Relaxed structures from a DFT study of O on B's site beside Cl on N's site in free-standing monolayer h-BN

They can include metastable forms and reference structures, such as a clean host or a free molecule. Learned potentials proposed many of the starting structures, and made any amorphous part.

A slab (B80ClN80O, charge +2, net moment 1 μB), relaxed in r2SCAN+rVV10:
162
Lattice="22.4948 0 0 -11.2474 19.4811 0 0 0 16" pbc="T T F"
O 11.248 19.379 6.905
N 9.997 10.09 7.149
N 12.499 10.09 7.149
B 11.248 10.805 7.132
N 8.747 12.254 7.148
N 11.248 12.25 7.11
N 13.749 12.254 7.149
B 9.995 12.965 7.12
B 12.501 12.965 7.12
N 9.997 14.41 7.113
N 12.499 14.41 7.114
B 11.248 15.109 7.086
N 11.248 16.556 7.07
N 9.996 5.765 7.24
N 12.499 5.765 7.24
B 8.748 6.488 7.24
B 11.248 6.484 7.22
B 13.748 6.488 7.24
N 8.746 7.929 7.207
N 11.248 7.928 7.186
N 13.749 7.929 7.207
B 9.996 8.648 7.177
B 12.5 8.648 7.178
B 7.498 8.652 7.218
B 14.997 8.652 7.218
N 7.497 10.095 7.193
N 14.999 10.095 7.194
B -6.248 10.821 7.218
B 6.249 10.821 7.217
B 8.748 10.811 7.16
B 13.748 10.811 7.161
N -6.249 12.265 7.213
N 6.25 12.265 7.211
B -5.003 12.991 7.247
B 5.004 12.991 7.246
B 7.5 12.978 7.184
B 14.996 12.978 7.186
N -7.503 14.425 7.209
N 7.504 14.425 7.207
B 8.753 15.132 7.184
B 13.743 15.132 7.185
N -8.761 16.584 7.246
N 8.762 16.584 7.245
B 10.015 17.262 7.18
B 12.481 17.262 7.181
B 9.991 0.002 7.331
B 12.504 0.002 7.33
N 9.993 1.443 7.321
N 12.503 1.443 7.321
B 8.742 2.163 7.325
B 11.248 2.161 7.308
B 13.754 2.163 7.324
N 8.742 3.604 7.301
N 11.248 3.603 7.282
N 13.754 3.604 7.3
B 7.495 4.327 7.313
B 9.995 4.325 7.273
B 12.5 4.325 7.273
B 15.001 4.327 7.312
N 7.494 5.768 7.281
N 15.001 5.768 7.281
B 6.249 6.495 7.301
B 16.247 6.495 7.302
N -3.749 7.944 7.349
N 3.75 7.944 7.349
N 6.247 7.934 7.264
N 16.249 7.934 7.265
B -5.001 8.663 7.287
B 5.002 8.663 7.287
N -4.998 10.104 7.258
N -2.5 10.109 7.321
N 2.501 10.109 7.321
N 4.999 10.104 7.257
B -3.751 10.828 7.281
B -1.251 10.834 7.325
B 1.252 10.834 7.325
B 3.752 10.828 7.279
N -3.751 12.273 7.269
N -1.25 12.275 7.303
N 1.251 12.275 7.302
N 3.752 12.273 7.268
B -2.501 12.996 7.288
B 0 12.995 7.303
B 2.502 12.996 7.287
N -5.007 14.436 7.266
N -2.505 14.44 7.294
N 0 14.441 7.303
N 2.505 14.44 7.293
N 5.008 14.436 7.264
B -6.256 15.152 7.259
B -3.756 15.157 7.294
B -1.253 15.161 7.306
B 1.254 15.161 7.306
B 3.757 15.157 7.293
B 6.257 15.152 7.258
N -6.27 16.602 7.307
N -3.763 16.603 7.322
N -1.254 16.604 7.319
N 1.255 16.604 7.319
N 3.764 16.603 7.321
N 6.271 16.602 7.305
B -7.52 17.312 7.319
B -5.016 17.32 7.339
B -2.507 17.322 7.329
B 0 17.321 7.323
B 2.508 17.322 7.328
B 5.016 17.32 7.337
B 7.521 17.312 7.318
N -10.036 18.708 7.28
N 10.037 18.708 7.279
N -2.514 18.765 7.341
N 0 18.764 7.329
N 2.515 18.765 7.34
B 4.966 -0.001 7.419
B 7.48 0.001 7.359
B 15.015 0.001 7.358
B 17.53 -0.001 7.418
N 4.97 1.444 7.428
N 7.482 1.443 7.353
N 15.014 1.443 7.353
N 17.526 1.444 7.427
B 6.237 2.167 7.379
B 16.259 2.167 7.378
N 6.237 3.606 7.364
N 16.258 3.606 7.364
B 5 4.337 7.414
B 17.495 4.337 7.413
N 4.995 5.774 7.371
N 17.501 5.774 7.371
B -3.755 6.509 7.404
B 3.756 6.509 7.404
N -1.249 7.949 7.438
N 1.25 7.949 7.438
B -2.502 8.671 7.368
B 0 8.674 7.413
B 2.502 8.671 7.367
N 0 10.112 7.353
N -7.559 18.764 7.417
N -5.032 18.765 7.378
N 5.033 18.765 7.377
N 7.56 18.764 7.416
B 2.438 0.003 7.473
B 20.058 0.003 7.472
B 3.747 2.176 7.527
B 18.748 2.176 7.526
N 3.738 3.613 7.523
N 18.757 3.613 7.522
N -2.5 5.79 7.51
N 2.501 5.79 7.51
B -1.254 6.52 7.535
B 1.255 6.52 7.535
B -2.518 4.369 7.608
B 2.519 4.369 7.608
N 0 5.793 7.644
N 2.461 1.446 7.684
N 20.035 1.446 7.683
B 0 4.385 7.824
N -1.259 3.653 7.857
N 1.26 3.653 7.857
B 1.397 2.277 8.044
B 21.099 2.277 8.044
Cl 0 1.508 9.095

A slab (B80ClN80O, charge +1), relaxed in r2SCAN+rVV10:
162
Lattice="22.4948 0 0 -11.2474 19.4811 0 0 0 16" pbc="T T F"
O 11.248 19.36 6.888
N 11.248 16.562 7.109
B 11.248 10.809 7.237
N 11.248 12.252 7.208
B 9.998 12.968 7.217
B 12.498 12.968 7.214
N 9.998 14.413 7.198
N 12.498 14.413 7.192
B 11.248 15.119 7.152
B 10.015 17.271 7.246
B 12.481 17.271 7.241
N 11.248 3.603 7.349
B 9.997 4.324 7.348
B 12.499 4.324 7.337
N 9.997 5.765 7.322
N 12.499 5.765 7.309
N 15.001 5.767 7.342
B 8.749 6.488 7.333
B 11.248 6.486 7.3
B 13.748 6.488 7.309
N 8.747 7.929 7.308
N 11.248 7.928 7.277
N 13.749 7.929 7.287
N 16.249 7.934 7.331
B 9.999 8.649 7.279
B 12.498 8.649 7.269
B 7.5 8.654 7.322
B 14.996 8.654 7.298
N -4.999 10.103 7.333
N 5 10.103 7.347
N 7.498 10.095 7.3
N 9.998 10.091 7.257
N 12.498 10.091 7.25
N 14.998 10.095 7.285
B 6.252 10.821 7.317
B 8.749 10.812 7.269
B 13.747 10.812 7.26
B 16.245 10.821 7.307
N -6.25 12.264 7.31
N 3.753 12.271 7.349
N 6.251 12.264 7.31
N 8.748 12.255 7.256
N 13.748 12.255 7.252
B -5.003 12.99 7.34
B 5.004 12.99 7.335
B 7.502 12.98 7.288
B 14.994 12.98 7.288
N -7.504 14.426 7.311
N 7.505 14.426 7.308
B 8.754 15.134 7.277
B 13.742 15.134 7.273
N -8.761 16.584 7.332
N 8.763 16.584 7.339
B 7.481 -0.001 7.445
B 9.992 0 7.402
B 12.503 0 7.4
B 15.015 -0.001 7.429
N 7.483 1.442 7.438
N 9.993 1.442 7.391
N 12.503 1.442 7.387
N 15.013 1.442 7.417
B 8.742 2.162 7.402
B 11.248 2.161 7.374
B 13.754 2.162 7.388
B 16.257 2.164 7.44
N 8.742 3.603 7.381
N 13.754 3.603 7.362
N 16.258 3.605 7.42
B 7.497 4.327 7.4
B 15 4.327 7.371
N 7.495 5.768 7.375
N 17.501 5.773 7.423
B 6.251 6.495 7.396
B 16.245 6.494 7.361
N -3.749 7.942 7.405
N 3.75 7.943 7.43
N 6.248 7.934 7.363
B -5.002 8.663 7.352
B -2.502 8.67 7.424
B 2.504 8.67 7.439
B 5.003 8.663 7.377
N -2.5 10.108 7.386
N 0.001 10.11 7.42
N 2.501 10.108 7.394
B -3.752 10.829 7.354
B -1.251 10.833 7.396
B 1.252 10.833 7.398
B 3.753 10.829 7.361
N -3.752 12.271 7.35
N -1.251 12.274 7.382
N 1.252 12.274 7.383
B -2.502 12.995 7.369
B 0 12.996 7.385
B 2.503 12.995 7.368
N -5.007 14.435 7.364
N -2.504 14.438 7.377
N 0 14.438 7.387
N 2.505 14.438 7.376
N 5.008 14.435 7.353
B -6.258 15.151 7.363
B -3.756 15.156 7.385
B -1.252 15.158 7.387
B 1.253 15.158 7.389
B 3.757 15.156 7.376
B 6.259 15.151 7.353
N -6.269 16.599 7.414
N -3.763 16.601 7.413
N -1.254 16.602 7.396
N 1.255 16.602 7.399
N 3.763 16.601 7.401
N 6.269 16.599 7.401
B -7.521 17.311 7.42
B -5.015 17.317 7.438
B -2.508 17.32 7.41
B 0 17.32 7.398
B 2.508 17.32 7.406
B 5.015 17.317 7.422
B 7.521 17.311 7.416
N -10.032 18.711 7.353
N 10.033 18.711 7.358
N -2.514 18.763 7.419
N 0 18.763 7.398
N 2.514 18.763 7.412
N 4.973 1.443 7.512
N 17.523 1.443 7.492
B 6.239 2.164 7.465
N 6.239 3.605 7.451
B 5.002 4.336 7.496
B 17.495 4.335 7.466
N 4.996 5.773 7.458
B -3.756 6.508 7.455
B 3.757 6.509 7.483
N -1.249 7.947 7.491
N 1.25 7.947 7.5
B 0.001 8.674 7.472
N -7.556 18.762 7.518
N -5.03 18.763 7.474
N 5.031 18.763 7.455
N 7.556 18.762 7.511
B -8.815 19.476 7.55
B -6.283 19.476 7.513
B 6.283 19.476 7.497
B 8.815 19.475 7.549
B 3.749 2.173 7.596
B 18.746 2.173 7.583
N 3.739 3.613 7.593
N 18.756 3.612 7.574
N -2.499 5.788 7.558
N 2.501 5.789 7.578
B -1.254 6.518 7.585
B 1.254 6.518 7.595
N 2.465 1.446 7.74
N 20.028 1.446 7.737
B -2.518 4.366 7.656
B 2.519 4.366 7.672
N 0 5.79 7.695
N -1.259 3.65 7.902
N 1.259 3.65 7.908
B 0 4.38 7.87
B 1.396 2.27 8.086
B 21.097 2.271 8.083
Cl -0.001 1.484 9.112

A slab (B80ClN80O, net moment 1 μB), relaxed in r2SCAN+rVV10:
162
Lattice="22.4948 0 0 -11.2474 19.4811 0 0 0 16" pbc="T T F"
B 2.657 0.028 6.62
B 5.085 0.006 6.585
N 2.658 1.437 6.616
N 5.087 1.446 6.592
B 3.857 2.174 6.635
N -7.398 18.76 6.58
N -4.936 18.756 6.619
B 7.55 0.001 6.672
N 7.551 1.446 6.685
B 6.314 2.174 6.661
N 3.772 3.594 6.723
N 6.277 3.614 6.721
B -3.742 15.144 6.745
B -6.248 15.169 6.739
N -6.234 16.604 6.677
N -3.73 16.587 6.706
B -7.477 17.339 6.667
B -4.972 17.314 6.661
B -2.479 17.308 6.741
N -2.463 18.753 6.73
N -9.897 18.982 6.728
B 10.024 -0.001 6.802
O 0.471 0.735 6.77
N 10.025 1.446 6.815
B 1.342 1.91 6.773
B 8.786 2.174 6.764
N 8.769 3.619 6.798
B 2.465 4.214 6.818
B 5.017 4.326 6.751
B 7.519 4.34 6.782
N 5.001 5.759 6.817
N 7.507 5.782 6.831
B 6.25 6.492 6.842
N -1.252 12.24 6.837
N -6.264 12.294 6.826
N -3.754 12.258 6.813
B -7.514 13.038 6.825
B -5.002 12.993 6.797
B -2.499 12.971 6.809
N -5 14.435 6.754
N -2.495 14.416 6.782
N -7.523 14.491 6.786
B -1.244 15.135 6.811
B -8.775 15.25 6.81
N -1.237 16.581 6.8
N -8.786 16.719 6.764
B 11.263 2.173 6.894
N 1.196 3.407 6.887
N 11.256 3.619 6.907
B 10.011 4.345 6.863
N 2.474 5.678 6.865
N 10.004 5.79 6.886
B 1.233 6.414 6.908
B 3.728 6.437 6.852
B 8.753 6.51 6.871
B 11.249 6.517 6.923
N -3.757 7.922 6.948
N -1.253 7.884 6.931
N 1.238 7.87 6.891
N 3.734 7.889 6.88
N 6.246 7.933 6.882
N 8.749 7.954 6.898
N 11.246 7.963 6.924
B -2.5 8.627 6.915
B -0.005 8.608 6.899
B 2.484 8.609 6.888
B 4.984 8.632 6.894
B 7.495 8.667 6.903
B 9.996 8.685 6.916
B 12.493 8.69 6.929
B 14.989 8.682 6.936
B 17.49 8.661 6.929
N -5.009 10.107 6.879
N -2.504 10.075 6.869
N -0.006 10.059 6.876
N 2.489 10.06 6.899
N 4.989 10.079 6.924
N 7.495 10.112 6.934
N 9.996 10.132 6.929
N 12.491 10.138 6.913
N 14.985 10.13 6.897
B -6.258 10.845 6.867
B -3.752 10.812 6.852
B -1.252 10.792 6.86
B 1.242 10.786 6.887
B 3.737 10.795 6.925
B 6.237 10.817 6.949
B 8.743 10.848 6.948
B 11.242 10.865 6.922
B 13.738 10.865 6.892
N 1.244 12.235 6.892
N 11.242 12.316 6.926
N 13.732 12.317 6.864
B -0.002 12.962 6.861
B 2.491 12.963 6.937
B 12.485 13.053 6.887
N 0 14.408 6.859
N 12.479 14.512 6.875
B 1.247 15.134 6.918
N 1.25 16.58 6.931
B 0.008 17.306 6.865
B -10.06 17.501 6.855
N 0.015 18.752 6.87
B 12.502 -0.001 6.954
N 12.503 1.445 6.961
B 13.743 2.172 7.038
N 13.742 3.618 7.027
B 12.499 4.345 6.964
N -0.008 5.671 6.99
N 12.496 5.791 6.958
N 14.987 5.786 7.028
B -1.25 6.432 7
B 13.742 6.515 6.979
B 16.237 6.504 7.021
B 18.737 6.479 7.026
N 16.236 7.949 6.96
N 13.74 7.962 6.95
N 3.74 12.242 6.955
N 6.24 12.262 6.994
N 8.746 12.295 6.986
B 4.987 12.975 7.004
B 7.487 12.998 7.025
B 9.993 13.037 6.981
N 2.493 14.41 6.964
N 9.995 14.488 7.038
B 3.737 15.138 7.04
B 11.236 15.246 6.975
N 11.228 16.715 7.036
B 2.493 17.307 7.019
N 2.494 18.753 7.034
B 14.98 -0.001 7.134
N 14.983 1.445 7.128
B -0.015 4.208 7.118
B 14.986 4.342 7.071
N -2.512 5.738 7.061
N 17.482 5.772 7.075
N 4.987 14.42 7.062
N 7.485 14.44 7.102
B 6.231 15.152 7.136
B 8.73 15.176 7.143
N 3.736 16.583 7.086
B 16.224 2.17 7.207
N 16.228 3.614 7.159
B 17.476 4.332 7.183
N 6.225 16.593 7.237
B 4.976 17.311 7.194
N 4.972 18.755 7.239
N 17.461 1.445 7.343
N 18.716 3.605 7.32
B 19.972 4.308 7.256
N 8.716 16.608 7.3
B 17.454 0.002 7.376
N -1.279 3.572 7.439
B 7.464 17.323 7.365
B 9.971 17.347 7.372
B 18.699 2.168 7.457
N 7.443 18.763 7.513
B 19.927 0.018 7.731
N 19.925 1.462 7.766
N 9.806 18.659 7.864
B 21.064 2.282 8.065
Cl -0.354 1.847 9.42

A slab (B80ClN80O, net moment 1 μB), relaxed in r2SCAN+rVV10:
162
Lattice="22.4948 0 0 -11.2474 19.4811 0 0 0 16" pbc="T T F"
O 11.258 19.35 6.685
N 11.25 16.541 7.001
N 12.499 14.402 7.146
B 11.249 15.109 7.097
B 10.022 17.266 7.098
B 12.481 17.264 7.086
N -10.029 18.691 7.123
N 10.041 18.697 7.115
B 4.95 -0.002 7.249
B 7.473 0 7.238
B 20.082 0.009 7.194
N 4.951 1.441 7.236
N 7.473 1.441 7.241
N 20.074 1.456 7.187
B -1.23 2.246 7.183
B 6.214 2.158 7.242
B -2.5 8.674 7.243
N -4.998 10.105 7.236
N -2.499 10.115 7.223
N 0.001 10.119 7.232
N 2.502 10.115 7.248
B -6.249 10.821 7.237
B -3.75 10.832 7.222
B -1.249 10.838 7.222
B 1.252 10.838 7.238
B 13.748 10.809 7.25
N 11.248 12.244 7.215
N 13.749 12.25 7.223
N -6.249 12.263 7.22
N -3.751 12.275 7.211
N -1.249 12.28 7.215
N 1.253 12.28 7.236
N 8.747 12.25 7.248
B -5.002 12.992 7.213
B -2.501 12.999 7.212
B 0.002 13.001 7.227
B 9.998 12.964 7.21
B 12.498 12.963 7.195
B 14.995 12.978 7.214
N -7.501 14.421 7.201
N -5.005 14.436 7.211
N -2.503 14.441 7.214
N 0.002 14.443 7.233
N 9.998 14.403 7.165
B 8.757 15.134 7.213
B 13.743 15.132 7.175
B -6.258 15.153 7.209
B -3.756 15.16 7.215
B -1.251 15.162 7.226
N -8.758 16.574 7.183
N -6.267 16.598 7.218
N -3.762 16.603 7.222
N -1.253 16.605 7.235
N 8.765 16.579 7.216
B -7.523 17.316 7.219
B -5.018 17.321 7.227
B -2.509 17.322 7.232
N -5.034 18.763 7.236
N -2.515 18.764 7.239
B 2.42 0.009 7.273
B 9.99 0 7.258
B 12.506 0 7.29
B 15.024 0.001 7.309
B 17.548 0.001 7.292
N 9.99 1.442 7.269
N 12.505 1.442 7.299
N 15.021 1.443 7.311
N 17.541 1.445 7.282
B 3.694 2.161 7.298
B 8.732 2.158 7.259
B 11.247 2.159 7.289
B 13.761 2.159 7.308
B 16.277 2.161 7.299
B 18.791 2.168 7.25
N 3.723 3.606 7.329
N 6.228 3.601 7.257
N 8.737 3.6 7.27
N 11.246 3.6 7.297
N 13.756 3.601 7.31
N 16.264 3.604 7.297
N 18.768 3.612 7.265
N -1.238 3.654 7.294
B 4.978 4.324 7.285
B 7.483 4.32 7.267
B 9.992 4.319 7.288
B 12.5 4.32 7.305
B 15.007 4.322 7.305
B 17.51 4.329 7.283
B -2.496 4.359 7.283
N -2.497 5.795 7.289
N 0.002 5.805 7.337
N 2.492 5.786 7.301
N 4.988 5.769 7.277
N 7.489 5.763 7.278
N 9.993 5.761 7.294
N 12.499 5.762 7.304
N 15.003 5.765 7.301
N 17.504 5.773 7.283
B -3.748 6.508 7.275
B -1.249 6.519 7.29
B 1.251 6.519 7.309
B 3.744 6.5 7.276
B 6.24 6.487 7.275
B 8.742 6.482 7.288
B 11.246 6.481 7.298
B 13.75 6.484 7.301
B 16.251 6.491 7.288
N -3.748 7.948 7.256
N 3.747 7.943 7.262
N 6.244 7.931 7.275
N 8.744 7.925 7.289
N 11.247 7.923 7.292
N 13.749 7.926 7.292
N 16.25 7.934 7.275
N -1.249 7.958 7.256
N 1.251 7.958 7.27
B 7.495 8.649 7.281
B 9.995 8.644 7.285
B 12.497 8.644 7.285
B -4.999 8.663 7.255
B 0.001 8.678 7.253
B 2.502 8.673 7.258
B 4.998 8.66 7.267
B 14.998 8.65 7.276
N 4.999 10.103 7.268
N 7.496 10.092 7.278
N 9.996 10.086 7.269
N 12.498 10.086 7.265
N 14.999 10.093 7.257
B 3.752 10.832 7.259
B 6.249 10.82 7.274
B 8.747 10.808 7.266
B 11.247 10.804 7.252
N 3.754 12.275 7.265
N 6.251 12.264 7.275
B 2.505 12.999 7.256
B 5.005 12.993 7.277
B 7.502 12.979 7.26
N 2.507 14.442 7.267
N 5.01 14.437 7.288
N 7.506 14.423 7.258
B 1.255 15.163 7.256
B 3.76 15.161 7.286
B 6.262 15.155 7.283
N 1.257 16.605 7.268
N 3.767 16.604 7.3
N 6.273 16.601 7.295
B 0.002 17.323 7.257
B 2.513 17.323 7.291
B 5.023 17.322 7.305
B 7.53 17.318 7.265
N -7.559 18.76 7.257
N 0.001 18.765 7.269
N 2.518 18.765 7.301
N 5.038 18.766 7.31
N 7.566 18.766 7.27
N 2.42 1.447 7.379
B 2.485 4.345 7.377
B 0.008 4.372 7.405
N 1.236 3.643 7.537
B 1.271 2.225 7.822
Cl 0.397 1.608 9.315

A slab (B80ClN80O, charge +1), relaxed in HSE06:
162
Lattice="22.4557 0 0 -11.2278 19.4472 0 0 0 16" pbc="T T F"
O 11.23 19.319 6.894
B 11.229 15.09 7.142
N 11.229 16.531 7.1
N 12.476 10.072 7.25
B 11.228 10.789 7.23
N 8.732 12.233 7.243
N 11.228 12.229 7.198
B 9.98 12.944 7.202
B 12.476 12.944 7.208
N 9.98 14.386 7.179
N 12.477 14.386 7.188
B 9.999 17.241 7.224
B 12.458 17.241 7.236
N 12.477 5.755 7.341
B 11.228 6.474 7.327
B 13.723 6.476 7.335
N 8.731 7.915 7.321
N 11.228 7.913 7.291
N 13.725 7.915 7.305
B 7.486 8.638 7.334
B 9.98 8.633 7.286
B 12.476 8.633 7.279
B 14.97 8.638 7.317
N 7.484 10.077 7.306
N 9.98 10.072 7.252
N 14.972 10.077 7.299
B 6.24 10.803 7.332
B 8.733 10.793 7.264
B 13.723 10.793 7.263
B 16.216 10.803 7.33
N -6.24 12.243 7.331
N 6.24 12.243 7.322
N 13.724 12.233 7.25
B 7.488 12.957 7.282
B 14.968 12.957 7.295
N -7.491 14.4 7.316
N 7.491 14.401 7.295
B 8.739 15.108 7.255
B 13.717 15.108 7.273
N -8.747 16.555 7.331
N 8.748 16.555 7.309
N -10.026 18.679 7.344
N 10.027 18.679 7.332
B 12.481 0 7.445
N 9.975 1.44 7.444
N 12.481 1.44 7.429
N 14.987 1.44 7.438
B 8.726 2.158 7.447
B 11.228 2.157 7.422
B 13.73 2.158 7.419
B 16.23 2.159 7.449
N 8.726 3.597 7.42
N 11.228 3.596 7.393
N 13.729 3.597 7.392
N 16.23 3.598 7.432
B 7.483 4.319 7.43
B 9.979 4.316 7.388
B 12.477 4.316 7.374
B 14.973 4.319 7.394
N 7.481 5.757 7.399
N 9.979 5.755 7.353
N 14.975 5.757 7.366
N 17.47 5.763 7.44
B 6.24 6.483 7.417
B 8.733 6.476 7.356
B 16.217 6.483 7.383
N -3.743 7.93 7.438
N 6.236 7.92 7.382
N 16.22 7.92 7.357
B -4.994 8.649 7.384
B 4.994 8.649 7.405
N -4.991 10.086 7.368
N -2.496 10.092 7.437
N 2.497 10.092 7.444
N 4.991 10.086 7.378
B -3.746 10.811 7.4
B -1.249 10.816 7.45
B 3.746 10.811 7.403
N -3.746 12.251 7.4
N -1.249 12.253 7.438
N 1.249 12.253 7.436
N 3.746 12.25 7.393
B -4.995 12.968 7.375
B -2.499 12.973 7.425
B 0 12.974 7.44
B 2.499 12.973 7.417
B 4.995 12.968 7.362
N -4.999 14.41 7.398
N -2.501 14.413 7.437
N 0 14.414 7.444
N 2.501 14.413 7.423
N 4.999 14.41 7.375
B -6.248 15.125 7.38
B -3.751 15.131 7.433
B -1.251 15.133 7.449
B 1.251 15.133 7.44
B 3.751 15.131 7.411
B 6.248 15.125 7.354
N -6.26 16.571 7.429
N 1.253 16.573 7.449
N 3.757 16.573 7.432
N 6.259 16.571 7.396
B -7.51 17.281 7.426
B 2.504 17.29 7.445
B 5.008 17.287 7.434
B 7.51 17.281 7.396
N 2.51 18.731 7.449
B 7.466 -0.001 7.486
B 9.974 0 7.459
B 14.99 -0.001 7.451
N 4.962 1.44 7.53
N 7.468 1.44 7.476
N 17.494 1.44 7.487
B 6.226 2.159 7.492
N 6.226 3.599 7.476
B 4.991 4.327 7.517
B 17.465 4.327 7.474
N 4.986 5.763 7.479
B -3.75 6.498 7.477
B 3.75 6.498 7.508
N -1.248 7.934 7.53
N 1.248 7.935 7.54
N 3.744 7.93 7.462
B -2.499 8.656 7.466
B 0 8.66 7.517
B 2.499 8.656 7.481
N 0 10.094 7.473
B 1.249 10.816 7.451
N -3.757 16.573 7.461
N -1.253 16.573 7.46
B -5.008 17.287 7.468
B -2.504 17.29 7.468
B 0 17.29 7.456
N -7.548 18.729 7.523
N -5.024 18.731 7.502
N -2.51 18.731 7.474
N 0 18.731 7.456
N 5.024 18.731 7.464
N 7.548 18.73 7.49
B -8.807 19.439 7.55
B -6.276 19.442 7.529
B 6.276 19.442 7.49
B 8.807 19.439 7.526
B 3.739 2.168 7.611
B 18.716 2.168 7.573
N 3.731 3.605 7.61
N 18.725 3.605 7.571
N -2.496 5.779 7.573
N 2.496 5.78 7.6
B -1.252 6.507 7.608
B 1.252 6.508 7.621
N 2.457 1.442 7.749
N 19.997 1.442 7.721
B -2.514 4.359 7.658
B 2.514 4.359 7.687
N 0 5.781 7.713
N -1.258 3.645 7.899
N 1.256 3.645 7.915
B -0.001 4.373 7.877
B 1.39 2.267 8.093
B 21.06 2.266 8.075
Cl -0.009 1.489 9.106

A slab (B80ClN80O, net moment 1 μB), relaxed in HSE06:
162
Lattice="22.4557 0 0 -11.2278 19.4472 0 0 0 16" pbc="T T F"
B 5.077 0.003 6.509
N 5.079 1.442 6.502
N -7.383 18.723 6.527
B 2.656 0.025 6.592
B 7.54 -0.001 6.592
N 2.654 1.433 6.572
N 7.541 1.442 6.581
B 3.852 2.17 6.574
B 6.305 2.169 6.565
N 6.267 3.607 6.635
B -4.962 17.282 6.636
N -4.926 18.72 6.552
N 10.011 1.441 6.711
B 8.774 2.169 6.654
N 3.765 3.585 6.693
N 8.757 3.612 6.681
B 5.009 4.317 6.704
B 7.508 4.332 6.686
B 9.997 4.337 6.743
N -6.222 16.575 6.676
N -3.722 16.556 6.704
B -7.464 17.308 6.659
B -2.473 17.276 6.723
N -2.456 18.718 6.669
B -1.218 19.444 6.731
O 0.499 0.715 6.847
B 1.348 1.898 6.802
B 11.247 2.168 6.786
N 11.241 3.612 6.783
B 2.461 4.2 6.839
B 12.481 4.337 6.848
N 4.994 5.747 6.798
N 7.496 5.771 6.753
N 9.989 5.78 6.773
N 12.477 5.78 6.846
B 6.241 6.479 6.806
B 8.74 6.498 6.785
B 11.232 6.505 6.817
N 8.736 7.94 6.838
N 11.229 7.95 6.84
N -4.99 14.41 6.798
N -2.491 14.389 6.843
N -7.509 14.468 6.82
B -6.236 15.143 6.766
B -3.734 15.117 6.78
B -8.759 15.227 6.844
N -1.234 16.55 6.811
N -8.77 16.694 6.792
N 0.017 18.717 6.824
N -9.876 18.959 6.767
N 12.485 1.441 6.872
N 1.198 3.392 6.935
N 13.722 3.61 6.925
N 2.472 5.662 6.908
B 3.723 6.421 6.878
B 13.721 6.503 6.891
N 3.729 7.87 6.931
N 6.237 7.917 6.874
N 13.719 7.948 6.882
N 16.21 7.934 6.942
B 4.977 8.613 6.93
B 7.483 8.651 6.884
B 9.981 8.67 6.857
B 12.473 8.675 6.864
B 14.965 8.667 6.904
N -4.999 10.089 6.92
N 7.484 10.093 6.944
N 9.98 10.115 6.9
N 12.47 10.122 6.877
N 14.96 10.113 6.889
B -6.246 10.827 6.893
B -3.744 10.793 6.923
B 11.224 10.848 6.902
B 13.715 10.848 6.881
N -3.747 12.236 6.888
N -1.25 12.217 6.939
N -6.253 12.274 6.866
N 11.223 12.297 6.935
N 13.708 12.297 6.877
B -2.494 12.947 6.891
B -7.501 13.017 6.855
B -4.993 12.97 6.852
B 12.464 13.034 6.907
N 0 14.381 6.935
N 12.458 14.492 6.913
B -1.242 15.107 6.863
B 0.009 17.274 6.862
B -10.037 17.48 6.901
B 1.255 19.444 6.9
B 13.722 2.166 6.954
B 14.963 4.332 6.993
N 14.964 5.775 6.953
B 1.234 6.397 6.978
B 16.211 6.492 6.984
B 18.706 6.466 7.049
N -3.749 7.908 6.989
N -1.249 7.867 7.014
N 1.238 7.852 6.98
B -2.494 8.61 6.988
B -0.003 8.59 6.996
B 2.482 8.59 6.97
B 17.461 8.645 6.951
N -0.004 10.038 6.987
N 2.486 10.038 6.998
N -2.498 10.056 6.956
N 4.981 10.058 6.983
B -1.249 10.772 6.963
B 1.241 10.764 6.997
B 3.731 10.772 7.012
B 6.228 10.795 6.995
B 8.73 10.829 6.951
N 1.242 12.21 7.001
N 3.734 12.217 7.049
N 8.732 12.274 7.015
B -0.002 12.937 6.96
B 2.487 12.938 7.034
B 9.977 13.016 7.009
N 2.488 14.382 7.045
B 1.245 15.105 6.981
B 11.218 15.226 7.025
N 1.248 16.549 6.958
B 2.488 17.275 7.033
N 2.49 18.719 7.01
N 14.958 1.441 7.073
N 16.201 3.605 7.108
N -2.506 5.726 7.103
N -0.005 5.655 7.059
N 17.453 5.76 7.061
B -1.245 6.418 7.067
N 6.23 12.238 7.057
B 4.979 12.949 7.083
B 7.475 12.973 7.077
N 4.978 14.392 7.137
N 9.98 14.466 7.085
B 3.73 15.109 7.106
N 3.728 16.552 7.126
N 11.212 16.695 7.099
B 3.727 19.445 7.108
B 16.196 2.165 7.168
B -0.012 4.193 7.177
B 17.446 4.322 7.163
N 7.473 14.413 7.163
B 6.22 15.123 7.199
B 8.715 15.149 7.199
B 4.967 17.279 7.227
N 4.961 18.722 7.243
N 17.428 1.441 7.337
N 18.682 3.597 7.329
B 19.937 4.299 7.291
N 6.213 16.562 7.288
B 17.42 0.001 7.388
N 8.701 16.578 7.36
B 7.449 17.292 7.415
B 9.952 17.315 7.438
B 18.662 2.163 7.474
N -1.28 3.564 7.493
N 7.423 18.73 7.552
B 19.879 0.018 7.786
N 19.879 1.46 7.813
N 9.775 18.623 7.939
B 21.011 2.283 8.128
Cl -0.392 1.858 9.498
